Relaxed structures from a DFT study of an adlayer of NO on Co/Si-terminated CoSi2(110)

They can include metastable forms and reference structures, such as a clean host or a free molecule. Learned potentials proposed many of the starting structures, and made any amorphous part.

A slab (Co30N6O6Si60), relaxed in rev-vdW-DF2 with the first 54 atoms held:
102
Lattice="11.3475 0 0 -3.7825 10.6985 0 0 0 25" pbc="T T F"
Co 0 0 6
Si 6.935 0.446 6
Si 9.456 1.337 6
Co 5.043 1.783 6
Si 0.63 2.229 6
Si 3.152 3.12 6
Co -1.261 3.566 6
Si 5.674 4.012 6
Si 8.195 4.904 6
Co 3.783 5.349 6
Si -0.63 5.795 6
Si 1.891 6.687 6
Co -2.522 7.132 6
Si 4.413 7.578 6
Si 6.935 8.47 6
Co 2.522 8.915 6
Si -1.891 9.361 6
Si 0.63 10.253 6
Si 1.261 0.446 7.891
Co 8.195 0.892 7.891
Si 3.783 1.337 7.891
Si 6.304 2.229 7.891
Co 1.891 2.675 7.891
Si 8.826 3.12 7.891
Si 0 4.012 7.891
Co 6.935 4.458 7.891
Si 2.522 4.904 7.891
Si 5.043 5.795 7.891
Co 0.63 6.241 7.891
Si 7.565 6.687 7.891
Si -1.261 7.578 7.891
Co 5.674 8.024 7.891
Si 1.261 8.47 7.891
Si 3.782 9.361 7.891
Co -0.63 9.807 7.891
Si 6.304 10.253 7.891
Co 0 0 9.783
Si 6.935 0.446 9.783
Si 9.456 1.337 9.783
Co 5.043 1.783 9.783
Si 0.63 2.229 9.783
Si 3.152 3.12 9.783
Co -1.261 3.566 9.783
Si 5.674 4.012 9.783
Si 8.195 4.904 9.783
Co 3.783 5.349 9.783
Si -0.63 5.795 9.783
Si 1.891 6.687 9.783
Co -2.522 7.132 9.783
Si 4.413 7.578 9.783
Si 6.935 8.47 9.783
Co 2.522 8.915 9.783
Si -1.891 9.361 9.783
Si 0.63 10.253 9.783
Co 1.911 2.642 11.624
Co 6.909 4.492 11.599
Co 0.638 6.229 11.573
Co 5.656 8.008 11.616
Co -0.622 9.784 11.599
Si 1.235 0.405 11.713
Co 8.209 0.937 11.722
Si 3.842 1.313 11.728
Si 6.278 2.239 11.717
Si 8.81 3.221 11.659
Si 0.005 3.996 11.723
Si 2.551 4.879 11.725
Si 4.984 5.773 11.747
Si 7.6 6.714 11.746
Si -1.292 7.564 11.742
Si 1.283 8.453 11.719
Si 3.756 9.326 11.705
Si 6.324 10.213 11.671
Si 9.621 1.55 13.34
Si -0.498 5.864 13.542
Si 1.788 6.569 13.54
Si 7.143 0.231 13.593
Si 0.763 2.177 13.596
Si 3.099 2.992 13.568
Si 5.795 4.018 13.563
Si 8.084 4.889 13.555
Si 4.498 7.558 13.569
Si 6.823 8.394 13.596
Si -1.847 9.445 13.572
Si 0.504 10.186 13.556
Co 7.46 10.607 13.668
Co -1.211 3.68 13.807
Co 2.422 8.784 13.814
Co 5.142 1.695 13.858
Co 3.776 5.264 13.871
Co -2.502 7.117 13.867
N 9.645 0.475 14.709
O 4.59 10.5 14.791
N 5.404 1.719 15.494
N 10.061 3.587 15.458
N 3.743 5.246 15.524
N -2.41 7.159 15.52
N 2.346 8.779 15.467
O 5.646 1.729 16.632
O 10.01 3.487 16.614
O 2.215 8.719 16.622
O 3.722 5.191 16.686
O -2.317 7.157 16.679

A slab (Co30N8O8Si60), relaxed in rev-vdW-DF2 with the first 54 atoms held:
106
Lattice="11.3475 0 0 -3.7825 10.6985 0 0 0 25" pbc="T T F"
Co 0 0 6
Si 6.935 0.446 6
Si 9.456 1.337 6
Co 5.043 1.783 6
Si 0.63 2.229 6
Si 3.152 3.12 6
Co -1.261 3.566 6
Si 5.674 4.012 6
Si 8.195 4.904 6
Co 3.783 5.349 6
Si -0.63 5.795 6
Si 1.891 6.687 6
Co -2.522 7.132 6
Si 4.413 7.578 6
Si 6.935 8.47 6
Co 2.522 8.915 6
Si -1.891 9.361 6
Si 0.63 10.253 6
Si 1.261 0.446 7.891
Co 8.195 0.892 7.891
Si 3.783 1.337 7.891
Si 6.304 2.229 7.891
Co 1.891 2.675 7.891
Si 8.826 3.12 7.891
Si 0 4.012 7.891
Co 6.935 4.458 7.891
Si 2.522 4.904 7.891
Si 5.043 5.795 7.891
Co 0.63 6.241 7.891
Si 7.565 6.687 7.891
Si -1.261 7.578 7.891
Co 5.674 8.024 7.891
Si 1.261 8.47 7.891
Si 3.782 9.361 7.891
Co -0.63 9.807 7.891
Si 6.304 10.253 7.891
Co 0 0 9.783
Si 6.935 0.446 9.783
Si 9.456 1.337 9.783
Co 5.043 1.783 9.783
Si 0.63 2.229 9.783
Si 3.152 3.12 9.783
Co -1.261 3.566 9.783
Si 5.674 4.012 9.783
Si 8.195 4.904 9.783
Co 3.783 5.349 9.783
Si -0.63 5.795 9.783
Si 1.891 6.687 9.783
Co -2.522 7.132 9.783
Si 4.413 7.578 9.783
Si 6.935 8.47 9.783
Co 2.522 8.915 9.783
Si -1.891 9.361 9.783
Si 0.63 10.253 9.783
Co 1.893 2.695 11.591
Co 6.935 4.458 11.599
Co 0.629 6.22 11.591
Co -0.63 9.807 11.582
Si 1.255 0.457 11.712
Co 8.19 0.898 11.673
Si 3.801 1.353 11.725
Si 6.275 2.236 11.717
Si 8.841 3.14 11.716
Si -0.039 3.997 11.731
Si 2.561 4.918 11.731
Si 5.028 5.775 11.716
Si 7.595 6.68 11.717
Si -1.28 7.563 11.725
Co 5.679 8.018 11.673
Si 1.266 8.458 11.712
Si 3.756 9.351 11.686
Si 6.331 10.263 11.686
Si 6.906 0.371 13.489
Si 9.516 1.292 13.49
Si 5.776 4.047 13.55
Si 8.094 4.868 13.55
Si 4.353 7.623 13.49
Si 6.963 8.544 13.489
Si 0.769 2.31 13.566
Si 3.046 3.099 13.565
Si -0.525 5.817 13.565
Si 1.753 6.606 13.566
Si -1.756 9.395 13.554
Si 0.495 10.219 13.554
Co 0.142 0.058 13.798
Co 5.014 1.776 13.839
Co -1.249 3.568 13.844
Co 3.77 5.347 13.844
Co -2.492 7.139 13.839
Co 2.379 8.857 13.798
N 8.293 0.599 14.675
N 5.576 8.316 14.675
N 0.111 0.05 15.464
N 5.173 1.794 15.486
N 9.939 3.47 15.49
N 3.928 5.445 15.49
N 8.696 7.122 15.486
N 2.411 8.866 15.464
O 8.437 0.194 15.865
O 5.432 8.721 15.865
O 0.298 0.117 16.608
O 5.308 1.81 16.641
O 9.799 3.39 16.641
O 4.066 5.525 16.641
O 8.562 7.106 16.641
O 2.223 8.799 16.608

A slab (Co30N8O8Si60), relaxed in rev-vdW-DF2 with the first 54 atoms held:
106
Lattice="11.3475 0 0 -3.7825 10.6985 0 0 0 25" pbc="T T F"
Co 0 0 6
Si 6.935 0.446 6
Si 9.456 1.337 6
Co 5.043 1.783 6
Si 0.63 2.229 6
Si 3.152 3.12 6
Co -1.261 3.566 6
Si 5.674 4.012 6
Si 8.195 4.904 6
Co 3.783 5.349 6
Si -0.63 5.795 6
Si 1.891 6.687 6
Co -2.522 7.132 6
Si 4.413 7.578 6
Si 6.935 8.47 6
Co 2.522 8.915 6
Si -1.891 9.361 6
Si 0.63 10.253 6
Si 1.261 0.446 7.891
Co 8.195 0.892 7.891
Si 3.783 1.337 7.891
Si 6.304 2.229 7.891
Co 1.891 2.675 7.891
Si 8.826 3.12 7.891
Si 0 4.012 7.891
Co 6.935 4.458 7.891
Si 2.522 4.904 7.891
Si 5.043 5.795 7.891
Co 0.63 6.241 7.891
Si 7.565 6.687 7.891
Si -1.261 7.578 7.891
Co 5.674 8.024 7.891
Si 1.261 8.47 7.891
Si 3.782 9.361 7.891
Co -0.63 9.807 7.891
Si 6.304 10.253 7.891
Co 0 0 9.783
Si 6.935 0.446 9.783
Si 9.456 1.337 9.783
Co 5.043 1.783 9.783
Si 0.63 2.229 9.783
Si 3.152 3.12 9.783
Co -1.261 3.566 9.783
Si 5.674 4.012 9.783
Si 8.195 4.904 9.783
Co 3.783 5.349 9.783
Si -0.63 5.795 9.783
Si 1.891 6.687 9.783
Co -2.522 7.132 9.783
Si 4.413 7.578 9.783
Si 6.935 8.47 9.783
Co 2.522 8.915 9.783
Si -1.891 9.361 9.783
Si 0.63 10.253 9.783
Co 8.197 0.892 11.595
Co 6.934 4.454 11.595
Co 0.632 6.242 11.595
Co -0.631 9.803 11.595
Si 1.247 0.422 11.706
Si 3.81 1.321 11.703
Si 6.28 2.216 11.73
Co 1.893 2.671 11.668
Si 8.851 3.128 11.73
Si -0.028 4.025 11.701
Si 2.539 4.926 11.706
Si 5.03 5.771 11.706
Si 7.593 6.67 11.703
Si -1.285 7.565 11.73
Co 5.675 8.021 11.668
Si 1.286 8.478 11.73
Si 3.754 9.374 11.701
Si 6.321 10.275 11.706
Si 0.598 2.244 13.496
Si 3.183 3.112 13.496
Si 4.381 7.593 13.496
Si 6.966 8.461 13.496
Si 7.046 0.465 13.553
Si 9.338 1.283 13.561
Si 5.796 4.054 13.56
Si 8.085 4.876 13.553
Si -0.519 5.814 13.553
Si 1.774 6.632 13.561
Si -1.769 9.403 13.56
Si 0.52 10.225 13.553
Co 0.009 0 13.812
Co 5.101 1.783 13.848
Co 10.024 3.557 13.846
Co 3.792 5.35 13.812
Co -2.464 7.132 13.848
Co 2.459 8.906 13.846
N 1.885 2.692 14.722
N 5.667 8.041 14.722
N 0.045 0.022 15.471
N 5.036 1.765 15.503
N 10.053 3.58 15.503
N 3.829 5.372 15.471
N 8.818 7.114 15.503
N 2.487 8.928 15.503
O 1.851 2.788 15.978
O 5.633 8.138 15.978
O 0.101 0.06 16.628
O 3.885 5.41 16.628
O 5.041 1.744 16.664
O 9.989 3.611 16.662
O 8.823 7.094 16.664
O 2.423 8.956 16.662

A slab (Co30N8O8Si60), relaxed in rev-vdW-DF2 with the first 54 atoms held:
106
Lattice="11.3475 0 0 -3.7825 10.6985 0 0 0 25" pbc="T T F"
Co 0 0 6
Si 6.935 0.446 6
Si 9.456 1.337 6
Co 5.043 1.783 6
Si 0.63 2.229 6
Si 3.152 3.12 6
Co -1.261 3.566 6
Si 5.674 4.012 6
Si 8.195 4.904 6
Co 3.783 5.349 6
Si -0.63 5.795 6
Si 1.891 6.687 6
Co -2.522 7.132 6
Si 4.413 7.578 6
Si 6.935 8.47 6
Co 2.522 8.915 6
Si -1.891 9.361 6
Si 0.63 10.253 6
Si 1.261 0.446 7.891
Co 8.195 0.892 7.891
Si 3.783 1.337 7.891
Si 6.304 2.229 7.891
Co 1.891 2.675 7.891
Si 8.826 3.12 7.891
Si 0 4.012 7.891
Co 6.935 4.458 7.891
Si 2.522 4.904 7.891
Si 5.043 5.795 7.891
Co 0.63 6.241 7.891
Si 7.565 6.687 7.891
Si -1.261 7.578 7.891
Co 5.674 8.024 7.891
Si 1.261 8.47 7.891
Si 3.782 9.361 7.891
Co -0.63 9.807 7.891
Si 6.304 10.253 7.891
Co 0 0 9.783
Si 6.935 0.446 9.783
Si 9.456 1.337 9.783
Co 5.043 1.783 9.783
Si 0.63 2.229 9.783
Si 3.152 3.12 9.783
Co -1.261 3.566 9.783
Si 5.674 4.012 9.783
Si 8.195 4.904 9.783
Co 3.783 5.349 9.783
Si -0.63 5.795 9.783
Si 1.891 6.687 9.783
Co -2.522 7.132 9.783
Si 4.413 7.578 9.783
Si 6.935 8.47 9.783
Co 2.522 8.915 9.783
Si -1.891 9.361 9.783
Si 0.63 10.253 9.783
Co 8.197 0.894 11.595
Co 6.933 4.455 11.595
Co 0.632 6.243 11.595
Co -0.632 9.804 11.595
Si 1.246 0.423 11.706
Si 3.81 1.323 11.702
Si 6.28 2.218 11.73
Co 1.891 2.675 11.668
Si 8.851 3.131 11.73
Si -0.028 4.027 11.702
Si 2.537 4.926 11.706
Si 5.028 5.772 11.706
Si 7.593 6.672 11.702
Si -1.285 7.567 11.73
Co 5.674 8.024 11.668
Si 1.285 8.48 11.73
Si 3.754 9.376 11.702
Si 6.319 10.275 11.706
Si 0.599 2.241 13.496
Si 3.183 3.108 13.496
Si 4.382 7.591 13.496
Si 6.966 8.457 13.496
Si 7.045 0.469 13.553
Si 9.336 1.288 13.561
Si 5.794 4.06 13.561
Si 8.084 4.88 13.553
Si -0.519 5.818 13.553
Si 1.772 6.638 13.561
Si -1.771 9.409 13.56
Si 0.519 10.23 13.553
Co 0.001 0 13.811
Co 5.104 1.787 13.847
Co 10.026 3.561 13.847
Co 3.783 5.349 13.811
Co -2.461 7.137 13.847
Co 2.46 8.911 13.847
N 1.891 2.675 14.722
N 5.674 8.024 14.723
N 0.004 0 15.47
N 5.061 1.766 15.504
N 10.068 3.583 15.504
N 3.784 5.349 15.471
N -2.504 7.115 15.504
N 2.502 8.931 15.504
O 1.891 2.674 15.982
O 5.674 8.024 15.983
O 0.009 -0.001 16.629
O 3.784 5.35 16.629
O 5.103 1.739 16.664
O 10.026 3.608 16.664
O -2.462 7.089 16.664
O 2.46 8.956 16.664

A slab (Co30N10O10Si60), relaxed in rev-vdW-DF2 with the first 54 atoms held:
110
Lattice="11.3475 0 0 -3.7825 10.6985 0 0 0 25" pbc="T T F"
Co 0 0 6
Si 6.935 0.446 6
Si 9.456 1.337 6
Co 5.043 1.783 6
Si 0.63 2.229 6
Si 3.152 3.12 6
Co -1.261 3.566 6
Si 5.674 4.012 6
Si 8.195 4.904 6
Co 3.783 5.349 6
Si -0.63 5.795 6
Si 1.891 6.687 6
Co -2.522 7.132 6
Si 4.413 7.578 6
Si 6.935 8.47 6
Co 2.522 8.915 6
Si -1.891 9.361 6
Si 0.63 10.253 6
Si 1.261 0.446 7.891
Co 8.195 0.892 7.891
Si 3.783 1.337 7.891
Si 6.304 2.229 7.891
Co 1.891 2.675 7.891
Si 8.826 3.12 7.891
Si 0 4.012 7.891
Co 6.935 4.458 7.891
Si 2.522 4.904 7.891
Si 5.043 5.795 7.891
Co 0.63 6.241 7.891
Si 7.565 6.687 7.891
Si -1.261 7.578 7.891
Co 5.674 8.024 7.891
Si 1.261 8.47 7.891
Si 3.782 9.361 7.891
Co -0.63 9.807 7.891
Si 6.304 10.253 7.891
Co 0 0 9.783
Si 6.935 0.446 9.783
Si 9.456 1.337 9.783
Co 5.043 1.783 9.783
Si 0.63 2.229 9.783
Si 3.152 3.12 9.783
Co -1.261 3.566 9.783
Si 5.674 4.012 9.783
Si 8.195 4.904 9.783
Co 3.783 5.349 9.783
Si -0.63 5.795 9.783
Si 1.891 6.687 9.783
Co -2.522 7.132 9.783
Si 4.413 7.578 9.783
Si 6.935 8.47 9.783
Co 2.522 8.915 9.783
Si -1.891 9.361 9.783
Si 0.63 10.253 9.783
Co 0.625 6.252 11.573
Co -0.617 9.81 11.581
Si 1.253 0.413 11.702
Co 8.199 0.887 11.662
Si 3.81 1.325 11.699
Si 6.302 2.234 11.691
Co 1.879 2.665 11.668
Si 8.823 3.136 11.693
Si -0.026 4.033 11.701
Co 6.93 4.47 11.669
Si 2.509 4.918 11.686
Si 5.005 5.788 11.687
Si 7.595 6.705 11.685
Si -1.271 7.584 11.714
Co 5.672 8.021 11.67
Si 1.286 8.481 11.729
Si 3.777 9.346 11.689
Si 6.321 10.244 11.693
Si 6.911 0.4 13.479
Si 9.479 1.342 13.481
Si 0.613 2.232 13.505
Si 3.14 3.076 13.503
Si 5.622 4.07 13.482
Si 8.208 5.003 13.487
Si -0.502 5.841 13.547
Si 1.746 6.646 13.543
Si 4.383 7.519 13.483
Si 6.995 8.416 13.487
Si -1.745 9.43 13.548
Si 0.522 10.226 13.563
Co 5.055 1.783 13.787
Co -1.266 3.609 13.789
Co 3.653 5.319 13.771
Co -2.379 7.199 13.809
Co 2.456 8.871 13.823
Co -3.75 10.673 13.788
N 8.205 0.845 14.705
N 6.829 4.762 14.68
N 5.764 7.745 14.676
N 1.89 2.621 14.764
N 5.246 1.901 15.435
N 9.929 3.583 15.444
N 3.622 5.292 15.439
N 7.521 10.586 15.447
N -2.409 7.186 15.476
N 2.623 8.859 15.476
O 6.68 5.169 15.868
O 5.905 7.34 15.864
O 8.242 0.736 15.959
O 1.923 2.517 16.014
O 5.449 2.02 16.568
O 9.79 3.602 16.594
O 3.415 5.198 16.574
O -2.231 7.243 16.621
O 2.695 8.766 16.629
O 7.503 10.468 16.597

A slab (Co30N10O10Si60), relaxed in rev-vdW-DF2 with the first 54 atoms held:
110
Lattice="11.3475 0 0 -3.7825 10.6985 0 0 0 25" pbc="T T F"
Co 0 0 6
Si 6.935 0.446 6
Si 9.456 1.337 6
Co 5.043 1.783 6
Si 0.63 2.229 6
Si 3.152 3.12 6
Co -1.261 3.566 6
Si 5.674 4.012 6
Si 8.195 4.904 6
Co 3.783 5.349 6
Si -0.63 5.795 6
Si 1.891 6.687 6
Co -2.522 7.132 6
Si 4.413 7.578 6
Si 6.935 8.47 6
Co 2.522 8.915 6
Si -1.891 9.361 6
Si 0.63 10.253 6
Si 1.261 0.446 7.891
Co 8.195 0.892 7.891
Si 3.783 1.337 7.891
Si 6.304 2.229 7.891
Co 1.891 2.675 7.891
Si 8.826 3.12 7.891
Si 0 4.012 7.891
Co 6.935 4.458 7.891
Si 2.522 4.904 7.891
Si 5.043 5.795 7.891
Co 0.63 6.241 7.891
Si 7.565 6.687 7.891
Si -1.261 7.578 7.891
Co 5.674 8.024 7.891
Si 1.261 8.47 7.891
Si 3.782 9.361 7.891
Co -0.63 9.807 7.891
Si 6.304 10.253 7.891
Co 0 0 9.783
Si 6.935 0.446 9.783
Si 9.456 1.337 9.783
Co 5.043 1.783 9.783
Si 0.63 2.229 9.783
Si 3.152 3.12 9.783
Co -1.261 3.566 9.783
Si 5.674 4.012 9.783
Si 8.195 4.904 9.783
Co 3.783 5.349 9.783
Si -0.63 5.795 9.783
Si 1.891 6.687 9.783
Co -2.522 7.132 9.783
Si 4.413 7.578 9.783
Si 6.935 8.47 9.783
Co 2.522 8.915 9.783
Si -1.891 9.361 9.783
Si 0.63 10.253 9.783
Co 0.617 6.238 11.581
Co -0.624 9.796 11.573
Si 1.273 0.432 11.686
Co 8.2 0.879 11.669
Si 3.809 1.317 11.702
Si 6.307 2.214 11.693
Co 1.903 2.684 11.668
Si 8.828 3.115 11.69
Si -0.028 4.024 11.699
Co 6.931 4.462 11.662
Si 2.529 4.936 11.702
Si 5.026 5.804 11.693
Si 7.571 6.702 11.688
Si -1.285 7.567 11.728
Co 5.676 8.026 11.67
Si 1.271 8.464 11.715
Si 3.752 9.343 11.685
Si 6.343 10.26 11.687
Si 6.922 0.346 13.487
Si 9.509 1.278 13.482
Si 0.642 2.274 13.503
Si 3.169 3.117 13.505
Si 5.651 4.008 13.481
Si 8.219 4.95 13.479
Si 1.745 6.618 13.548
Si 4.353 7.633 13.487
Si 6.965 8.528 13.483
Si -1.746 9.402 13.543
Si 0.502 10.207 13.547
Si -0.521 5.821 13.563
Co 0.13 0.03 13.771
Co 5.049 1.741 13.79
Co 10.074 3.566 13.786
Co 3.749 5.375 13.788
Co -2.454 7.177 13.823
Co 2.379 8.849 13.809
N 8.302 0.584 14.68
N 6.925 4.509 14.705
N 5.584 8.304 14.676
N 1.892 2.727 14.764
N 0.162 0.059 15.439
N 5.205 1.774 15.445
N 9.878 3.451 15.434
N 3.822 5.464 15.447
N 8.731 7.194 15.476
N 2.407 8.864 15.476
O 8.45 0.18 15.869
O 5.445 8.704 15.866
O 1.859 2.834 16.014
O 6.88 4.64 15.957
O 0.371 0.155 16.574
O 5.35 1.765 16.594
O 9.668 3.34 16.567
O 3.833 5.585 16.598
O 8.67 7.294 16.629
O 2.226 8.809 16.62

A slab (Co30N10O10Si60), relaxed in rev-vdW-DF2 with the first 54 atoms held:
110
Lattice="11.3475 0 0 -3.7825 10.6985 0 0 0 25" pbc="T T F"
Co 0 0 6
Si 6.935 0.446 6
Si 9.456 1.337 6
Co 5.043 1.783 6
Si 0.63 2.229 6
Si 3.152 3.12 6
Co -1.261 3.566 6
Si 5.674 4.012 6
Si 8.195 4.904 6
Co 3.783 5.349 6
Si -0.63 5.795 6
Si 1.891 6.687 6
Co -2.522 7.132 6
Si 4.413 7.578 6
Si 6.935 8.47 6
Co 2.522 8.915 6
Si -1.891 9.361 6
Si 0.63 10.253 6
Si 1.261 0.446 7.891
Co 8.195 0.892 7.891
Si 3.783 1.337 7.891
Si 6.304 2.229 7.891
Co 1.891 2.675 7.891
Si 8.826 3.12 7.891
Si 0 4.012 7.891
Co 6.935 4.458 7.891
Si 2.522 4.904 7.891
Si 5.043 5.795 7.891
Co 0.63 6.241 7.891
Si 7.565 6.687 7.891
Si -1.261 7.578 7.891
Co 5.674 8.024 7.891
Si 1.261 8.47 7.891
Si 3.782 9.361 7.891
Co -0.63 9.807 7.891
Si 6.304 10.253 7.891
Co 0 0 9.783
Si 6.935 0.446 9.783
Si 9.456 1.337 9.783
Co 5.043 1.783 9.783
Si 0.63 2.229 9.783
Si 3.152 3.12 9.783
Co -1.261 3.566 9.783
Si 5.674 4.012 9.783
Si 8.195 4.904 9.783
Co 3.783 5.349 9.783
Si -0.63 5.795 9.783
Si 1.891 6.687 9.783
Co -2.522 7.132 9.783
Si 4.413 7.578 9.783
Si 6.935 8.47 9.783
Co 2.522 8.915 9.783
Si -1.891 9.361 9.783
Si 0.63 10.253 9.783
Co 8.191 0.872 11.583
Co -0.626 9.826 11.583
Si 1.244 0.419 11.71
Si 3.819 1.335 11.717
Si 6.297 2.2 11.714
Co 1.895 2.654 11.666
Si 8.826 3.092 11.691
Si -0.016 3.997 11.675
Co 6.932 4.452 11.66
Si 2.538 4.9 11.687
Si 5.027 5.798 11.687
Co 0.633 6.246 11.66
Si 7.581 6.702 11.675
Si -1.262 7.606 11.692
Co 5.67 8.044 11.666
Si 1.268 8.499 11.714
Si 3.746 9.364 11.717
Si 6.321 10.28 11.71
Si 7.034 0.463 13.55
Si 9.322 1.259 13.548
Si 0.562 2.25 13.473
Si 3.142 3.13 13.504
Si 5.67 4.035 13.501
Si 8.196 4.982 13.469
Si -0.631 5.716 13.469
Si 1.895 6.663 13.501
Si 4.423 7.568 13.504
Si 7.003 8.448 13.474
Si -1.757 9.439 13.549
Si 0.531 10.236 13.55
Co 3.783 5.349 13.749
Co 0 0 13.813
Co 5.063 1.778 13.826
Co 9.966 3.506 13.756
Co -2.401 7.193 13.756
Co 2.501 8.92 13.826
N 1.768 2.873 14.702
N 6.882 4.726 14.708
N 0.683 5.973 14.708
N 5.797 7.826 14.703
N 9.918 3.529 15.425
N 3.783 5.35 15.419
N -2.353 7.169 15.425
N 0.001 0.001 15.471
N 5.073 1.842 15.483
N 2.492 8.857 15.483
O 1.601 3.267 15.889
O 6.763 5.139 15.892
O 0.802 5.559 15.892
O 5.964 7.432 15.889
O 0.002 0.001 16.631
O 5.088 1.895 16.643
O 9.667 3.489 16.555
O 3.783 5.35 16.573
O -2.101 7.208 16.556
O 2.478 8.805 16.643

A slab (Co30N10O10Si60, net moment 1.5 μB), relaxed in rev-vdW-DF2 with the first 54 atoms held:
110
Lattice="11.3475 0 0 -3.7825 10.6985 0 0 0 25" pbc="T T F"
Co 0 0 6
Si 6.935 0.446 6
Si 9.456 1.337 6
Co 5.043 1.783 6
Si 0.63 2.229 6
Si 3.152 3.12 6
Co -1.261 3.566 6
Si 5.674 4.012 6
Si 8.195 4.904 6
Co 3.783 5.349 6
Si -0.63 5.795 6
Si 1.891 6.687 6
Co -2.522 7.132 6
Si 4.413 7.578 6
Si 6.935 8.47 6
Co 2.522 8.915 6
Si -1.891 9.361 6
Si 0.63 10.253 6
Si 1.261 0.446 7.891
Co 8.195 0.892 7.891
Si 3.783 1.337 7.891
Si 6.304 2.229 7.891
Co 1.891 2.675 7.891
Si 8.826 3.12 7.891
Si 0 4.012 7.891
Co 6.935 4.458 7.891
Si 2.522 4.904 7.891
Si 5.043 5.795 7.891
Co 0.63 6.241 7.891
Si 7.565 6.687 7.891
Si -1.261 7.578 7.891
Co 5.674 8.024 7.891
Si 1.261 8.47 7.891
Si 3.782 9.361 7.891
Co -0.63 9.807 7.891
Si 6.304 10.253 7.891
Co 0 0 9.783
Si 6.935 0.446 9.783
Si 9.456 1.337 9.783
Co 5.043 1.783 9.783
Si 0.63 2.229 9.783
Si 3.152 3.12 9.783
Co -1.261 3.566 9.783
Si 5.674 4.012 9.783
Si 8.195 4.904 9.783
Co 3.783 5.349 9.783
Si -0.63 5.795 9.783
Si 1.891 6.687 9.783
Co -2.522 7.132 9.783
Si 4.413 7.578 9.783
Si 6.935 8.47 9.783
Co 2.522 8.915 9.783
Si -1.891 9.361 9.783
Si 0.63 10.253 9.783
Co 0.617 6.237 11.578
Co -0.626 9.799 11.57
Si 1.27 0.432 11.692
Co 8.2 0.882 11.666
Si 3.808 1.318 11.702
Si 6.306 2.217 11.695
Co 1.903 2.683 11.665
Si 8.829 3.119 11.695
Si -0.025 4.02 11.703
Co 6.931 4.464 11.661
Si 2.528 4.936 11.702
Si 5.027 5.803 11.696
Si 7.575 6.7 11.696
Si -1.284 7.57 11.725
Co 5.676 8.024 11.667
Si 1.269 8.464 11.713
Si 3.754 9.345 11.684
Si 6.341 10.258 11.688
Si 6.919 0.353 13.483
Si 9.505 1.284 13.481
Si 0.644 2.26 13.502
Si 3.173 3.126 13.496
Si 5.646 4.009 13.476
Si 8.229 4.945 13.477
Si 1.746 6.622 13.547
Si 4.35 7.631 13.482
Si 6.962 8.522 13.483
Si -1.748 9.404 13.543
Si 0.499 10.21 13.545
Si -0.52 5.823 13.559
Co 0.115 0.021 13.766
Co 5.046 1.744 13.778
Co -1.261 3.568 13.78
Co 3.75 5.38 13.777
Co -2.452 7.176 13.818
Co 2.38 8.855 13.803
N 8.294 0.598 14.68
N 1.901 2.729 14.748
N 6.924 4.505 14.69
N 5.581 8.29 14.677
N 0.143 0.033 15.434
N 5.181 1.761 15.435
N 9.949 3.464 15.434
N 3.828 5.469 15.436
N 8.732 7.179 15.47
N 2.41 8.869 15.47
O 8.442 0.186 15.865
O 5.436 8.7 15.863
O 1.882 2.813 16.005
O 6.898 4.582 15.953
O 0.337 0.089 16.574
O 5.302 1.727 16.587
O 9.833 3.361 16.581
O 3.853 5.602 16.585
O 8.659 7.254 16.625
O 2.227 8.814 16.613
